Relaxed structures: P21/c XeF4(100) on P42/mnm MgF2(101)

2 cells of XeF4(100) on 3 of MgF2(101), with [010] along [10-1]; the film is strained by +1.8% and −2.7% in the plane and +0.9% along its normal. The learned potential PET-MAD placed the film on the substrate, for up to three pairs of terminations. DFT then relaxed up to 6 Å on each side of the interface, with the rest of the substrate held and the rest of the film rigid, and the same atoms of each slab alone.

The interface (176 F, 48 Mg and 20 Xe atoms), relaxed in r2SCAN+rVV10:
244
Lattice="0 5.495 0 -13.759 0 0 0 0 53.76" pbc="T T F"
F -12.851 2.258 6.73
F -8.264 2.258 6.73
F -3.678 2.258 6.73
F -12.378 5.004 6.728
F -7.792 5.004 6.728
F -3.205 5.004 6.728
Mg -13.629 0.723 7.517
Mg -9.043 0.723 7.517
Mg -4.457 0.723 7.517
Mg -11.597 3.471 7.516
Mg -7.01 3.471 7.516
Mg -2.424 3.471 7.516
F -10.572 1.837 8.183
F -5.986 1.837 8.183
F -1.399 1.837 8.183
F -10.069 4.585 8.184
F -5.483 4.585 8.184
F -0.896 4.585 8.184
F -12.857 0.598 9.307
F -8.271 0.598 9.307
F -3.684 0.598 9.307
F -12.369 3.345 9.307
F -7.782 3.345 9.307
F -3.196 3.345 9.307
Mg -11.445 1.75 10.017
Mg -6.859 1.75 10.017
Mg -2.273 1.75 10.017
Mg -9.193 4.497 10.017
Mg -4.607 4.497 10.017
Mg -0.021 4.497 10.017
F -10.568 0.156 10.782
F -5.982 0.156 10.782
F -1.395 0.156 10.782
F -10.07 2.903 10.782
F -5.484 2.903 10.782
F -0.897 2.903 10.782
F -12.371 1.682 11.792
F -7.784 1.682 11.792
F -3.198 1.682 11.792
F -12.854 4.429 11.792
F -8.268 4.429 11.792
F -3.681 4.429 11.792
Mg -11.466 0.093 12.557
Mg -6.88 0.093 12.557
Mg -2.293 0.093 12.557
Mg -9.173 2.84 12.557
Mg -4.586 2.84 12.557
Mg 0 2.84 12.557
F -10.078 1.252 13.321
F -5.491 1.252 13.321
F -0.905 1.252 13.321
F -10.561 3.999 13.321
F -5.975 3.999 13.321
F -1.388 3.999 13.321
F -12.371 0.015 14.318
F -7.784 0.015 14.318
F -3.198 0.015 14.318
F -12.854 2.762 14.318
F -8.268 2.762 14.318
F -3.681 2.762 14.318
Mg -9.173 1.173 15.083
Mg -4.586 1.173 15.083
Mg 0 1.173 15.083
Mg -11.466 3.921 15.083
Mg -6.88 3.921 15.083
Mg -2.293 3.921 15.083
F -10.561 2.332 15.848
F -5.975 2.332 15.848
F -1.388 2.332 15.848
F -10.078 5.08 15.848
F -5.491 5.08 15.848
F -0.905 5.08 15.848
F -12.854 1.095 16.845
F -8.268 1.095 16.845
F -3.681 1.095 16.845
F -12.371 3.842 16.845
F -7.784 3.842 16.845
F -3.198 3.842 16.845
Mg -11.466 2.254 17.609
Mg -6.88 2.254 17.609
Mg -2.293 2.254 17.609
Mg -9.173 5.001 17.609
Mg -4.586 5.001 17.609
Mg 0 5.001 17.609
F -10.561 0.665 18.374
F -5.975 0.665 18.374
F -1.388 0.665 18.374
F -10.078 3.413 18.374
F -5.491 3.413 18.374
F -0.905 3.413 18.374
F -12.371 2.175 19.371
F -7.784 2.175 19.371
F -3.198 2.175 19.371
F -12.854 4.923 19.371
F -8.268 4.923 19.371
F -3.681 4.923 19.371
Mg -11.466 0.587 20.135
Mg -6.88 0.587 20.135
Mg -2.293 0.587 20.135
Mg -9.173 3.334 20.135
Mg -4.586 3.334 20.135
Mg 0 3.334 20.135
F -10.069 1.738 20.901
F -5.481 1.736 20.905
F -0.884 1.727 20.892
F -10.575 4.482 20.913
F -5.981 4.488 20.901
F -1.411 4.473 20.891
F -12.342 0.528 21.926
F -7.767 0.53 21.916
F -3.183 0.523 21.923
F -12.874 3.275 21.93
F -8.285 3.278 21.916
F -3.71 3.271 21.922
Mg -13.757 1.652 22.67
Mg -9.178 1.676 22.672
Mg -4.591 1.668 22.688
Mg -11.472 4.422 22.703
Mg -6.871 4.423 22.67
Mg -2.303 4.401 22.67
F -0.869 0.022 23.382
F -10.04 0.056 23.433
F -5.447 0.051 23.441
F -10.614 2.797 23.437
F -6.009 2.805 23.427
F -1.42 2.781 23.389
F -7.758 4.4 24.447
F -12.945 1.588 24.499
F -3.741 1.622 24.499
F -8.274 1.653 24.452
F -3.125 4.334 24.503
F -12.331 4.363 24.544
Mg -9.146 0.042 25.208
Mg -11.508 2.678 25.21
Mg -2.182 2.673 25.2
Mg -6.878 2.79 25.209
Mg -0.145 5.425 25.215
Mg -4.54 5.451 25.22
F -1.545 1.036 25.909
F -6.081 1.104 25.941
F -10.526 1.17 25.892
F -9.898 3.807 25.885
F -5.533 3.952 25.906
F -0.845 3.827 25.983
F -3.3 2.813 26.941
F -8.187 0.261 27.039
F -12.972 0.575 26.996
F -7.83 2.989 27.053
F -11.708 3.119 27.272
F -4.33 0.286 27.378
Xe -6.318 0.206 28.031
Xe -9.719 2.959 27.974
F -0.837 2.822 28.598
F -11.003 5.485 28.736
Xe -2.78 2.917 28.865
Xe -12.95 5.447 28.881
F -1.151 0.017 29.081
F -4.691 2.87 29.261
F -8.458 2.52 29.37
F -7.647 5.268 29.372
F -10.873 2.747 29.523
F -5.243 5.454 29.612
F -2.436 3.221 30.748
F -12.761 4.735 30.675
F -10.05 0.73 31.227
F -3.166 0.674 31.187
F -13.551 1.821 31.191
F -6.634 1.779 31.23
F -11.387 2.719 32.689
F -4.508 2.719 32.689
F -7.96 5.304 32.755
F -1.08 5.304 32.755
Xe -13.349 2.625 32.966
Xe -6.47 2.625 32.966
Xe -9.924 5.366 32.962
Xe -3.045 5.366 32.962
F -8.428 2.529 33.237
F -1.548 2.529 33.237
F -11.896 5.429 33.166
F -5.017 5.429 33.166
F -13.177 3.519 34.715
F -6.297 3.519 34.715
F -9.817 4.455 34.703
F -2.937 4.455 34.703
F -7.335 0.786 35.279
F -0.456 0.786 35.279
F -10.866 1.717 35.288
F -3.986 1.717 35.288
F -8.703 2.719 36.747
F -1.823 2.719 36.747
F -12.155 5.304 36.813
F -5.276 5.304 36.813
Xe -10.665 2.625 37.024
Xe -3.785 2.625 37.024
Xe -7.24 5.366 37.02
Xe -0.361 5.366 37.02
F -9.212 5.429 37.224
F -2.333 5.429 37.224
F -12.623 2.529 37.295
F -5.743 2.529 37.295
F -10.492 3.519 38.773
F -3.613 3.519 38.773
F -7.133 4.455 38.761
F -0.253 4.455 38.761
F -11.53 0.786 39.337
F -4.651 0.786 39.337
F -8.181 1.717 39.346
F -1.302 1.717 39.346
F -12.898 2.719 40.804
F -6.019 2.719 40.804
F -9.471 5.304 40.871
F -2.591 5.304 40.871
Xe -7.981 2.625 41.082
Xe -1.101 2.625 41.082
Xe -11.435 5.366 41.078
Xe -4.556 5.366 41.078
F -13.407 5.429 41.282
F -6.528 5.429 41.282
F -9.938 2.529 41.353
F -3.059 2.529 41.353
F -7.802 3.471 42.859
F -0.922 3.471 42.859
F -11.297 4.501 42.851
F -4.418 4.501 42.851
F -8.576 0.639 43.413
F -1.696 0.639 43.413
F -12.176 1.829 43.357
F -5.297 1.829 43.357
F -9.943 2.612 44.93
F -3.063 2.612 44.93
F -13.365 5.297 45.086
F -6.485 5.297 45.086
Xe -11.913 2.572 45.17
Xe -5.033 2.572 45.17
Xe -8.466 5.341 45.216
Xe -1.586 5.341 45.216
F -10.446 5.386 45.407
F -3.566 5.386 45.407
F -6.996 2.529 45.474
F -0.116 2.529 45.474
F -11.677 3.256 46.99
F -4.797 3.256 46.99
F -8.347 4.584 47.02
F -1.467 4.584 47.02

The strained slab of P21/c XeF4(100) alone (80 F and 20 Xe atoms), relaxed in r2SCAN+rVV10:
100
Lattice="0 5.495 0 -13.759 0 0 0 0 33.6" pbc="T T F"
F -12.914 0.685 6.834
F -6.034 0.685 6.835
F -9.514 1.92 6.856
F -2.633 1.92 6.857
F -7.385 2.708 8.387
F -0.505 2.707 8.386
F -10.827 5.365 8.405
F -3.948 5.365 8.407
Xe -9.338 2.672 8.638
Xe -2.458 2.671 8.639
Xe -12.785 5.402 8.608
Xe -5.906 5.403 8.61
F -11.3 2.625 8.833
F -4.42 2.626 8.835
F -7.873 5.447 8.762
F -0.992 5.447 8.759
F -9.139 3.468 10.425
F -2.26 3.469 10.426
F -12.644 4.588 10.39
F -5.764 4.588 10.392
F -10.027 0.76 10.991
F -3.148 0.759 10.991
F -13.503 1.789 10.992
F -6.622 1.789 10.993
F -11.343 2.738 12.467
F -4.464 2.738 12.467
F -7.916 5.323 12.533
F -1.036 5.323 12.533
Xe -13.305 2.644 12.744
Xe -6.426 2.644 12.744
Xe -9.88 5.384 12.74
Xe -3.001 5.384 12.74
F -11.852 5.447 12.944
F -4.973 5.447 12.944
F -8.384 2.548 13.015
F -1.504 2.548 13.015
F -13.132 3.537 14.493
F -6.253 3.537 14.493
F -9.773 4.474 14.481
F -2.893 4.474 14.481
F -7.291 0.804 15.057
F -0.411 0.804 15.057
F -10.822 1.735 15.066
F -3.942 1.735 15.066
F -8.659 2.738 16.524
F -1.779 2.738 16.524
F -12.111 5.323 16.591
F -5.231 5.323 16.591
Xe -10.621 2.644 16.802
Xe -3.741 2.644 16.802
Xe -7.196 5.384 16.798
Xe -0.316 5.384 16.798
F -9.168 5.447 17.002
F -2.288 5.447 17.002
F -12.579 2.548 17.073
F -5.699 2.548 17.073
F -7.088 4.474 18.539
F -0.209 4.474 18.539
F -10.448 3.537 18.551
F -3.568 3.537 18.551
F -11.486 0.804 19.115
F -4.607 0.804 19.115
F -8.137 1.735 19.124
F -1.258 1.735 19.124
F -12.854 2.738 20.582
F -5.974 2.738 20.582
F -9.427 5.323 20.649
F -2.547 5.323 20.649
Xe -7.937 2.644 20.86
Xe -1.057 2.644 20.86
Xe -11.391 5.384 20.855
Xe -4.512 5.384 20.855
F -9.894 2.548 21.131
F -3.015 2.548 21.131
F -13.363 5.447 21.059
F -6.484 5.447 21.059
F -7.758 3.49 22.637
F -0.878 3.49 22.637
F -11.253 4.52 22.629
F -4.374 4.52 22.629
F -12.132 1.848 23.135
F -5.253 1.848 23.135
F -8.532 0.657 23.191
F -1.652 0.657 23.191
F -9.898 2.63 24.708
F -3.019 2.63 24.708
Xe -11.869 2.59 24.948
Xe -4.989 2.59 24.948
F -13.321 5.315 24.864
F -6.441 5.315 24.864
Xe -8.422 5.359 24.994
Xe -1.542 5.359 24.994
F -10.402 5.405 25.185
F -3.522 5.405 25.185
F -6.952 2.547 25.252
F -0.072 2.547 25.252
F -11.632 3.275 26.768
F -4.753 3.275 26.768
F -8.303 4.602 26.798
F -1.423 4.602 26.798
